Relaxed crystal structures

Ba3Ir(CN)3 (R-3c), relaxed in r2SCAN:
{"group": "R-3c", "cell": {"a": 9.348, "c": 17.202}, "sites": [["Ba", "18e", 0.63, 0, 0.25], ["Ir", "6a", 0, 0, 0.25], ["C", "18e", 0.2022, 0, 0.25], ["N", "18e", 0.3344, 0, 0.25]]}

Ba3Ir(CN)3 (P-6), relaxed in r2SCAN:
{"group": "P-6", "cell": {"a": 7.807, "c": 4.165}, "sites": [["Ba", "3k", 0.3427, 0.3488, 0.5], ["Ir", "1a", 0, 0, 0], ["C", "3j", 0.2553, 0.0208, 0], ["N", "3j", 0.422, 0.0446, 0]]}

Ba3IrSi3N3 (P63/m), relaxed in r2SCAN:
{"group": "P6_3/m", "cell": {"a": 10.239, "c": 6.176}, "sites": [["Ba", "6h", 0.3063, 0.0634, 0.25], ["Ir", "2c", "1/3", "2/3", 0.25], ["Si", "6h", 0.1287, 0.6803, 0.25], ["N", "6h", 0.0437, 0.7789, 0.25]]}
